Relaxed surfaces of InCs3O3 (P-1)

Miller indices refer to the conventional cell with roughly a = 7.7 Å, b = 7.1 Å, c = 7.7 Å, alpha = 90.8°, beta = 100.8°, gamma = 118.2°. A slab's termination, or an adsorbate's site, needn't be the most stable one. Unless it was free, the lattice is the bulk crystal's, which may come from another functional.

A (10-1) slab with H added as an adsorbate (Cs12HIn4O12, net moment 0.7 μB), relaxed in r2SCAN with the first 14 atoms held:
29
Lattice="7.0845 0 0 -3.35 9.0274 0 0 0 25.3323" pbc="T T F"
Cs 5.209 4.323 6.832
Cs 2.867 0.722 7.045
Cs 1.502 5.99 7.14
O 2.916 8.608 7.481
O 0.543 3.077 7.622
O -0.994 6.911 8.03
In -0.475 1.461 8.381
In -2.795 7.593 8.745
O 4.794 2.155 9.051
O 0.908 0.449 9.678
O 3.259 6.075 9.66
Cs 2.392 3.233 9.934
Cs 0.915 8.284 10.168
Cs -1.119 4.764 10.309
Cs 1.219 0.448 12.516
Cs 2.962 6.043 12.635
Cs 4.753 2.011 12.921
O -0.8 4.759 13.219
O 0.598 8.214 13.183
O 2.338 2.948 13.856
In -0.436 6.693 14.084
In 0.638 3.857 14.469
O -2.248 7.355 14.783
O 1.014 5.717 15.316
O -0.533 2.257 15.369
Cs 4.168 4.665 15.943
Cs 2.385 8.15 15.883
Cs 2.166 0.796 16.096
H -0.616 2.405 16.327
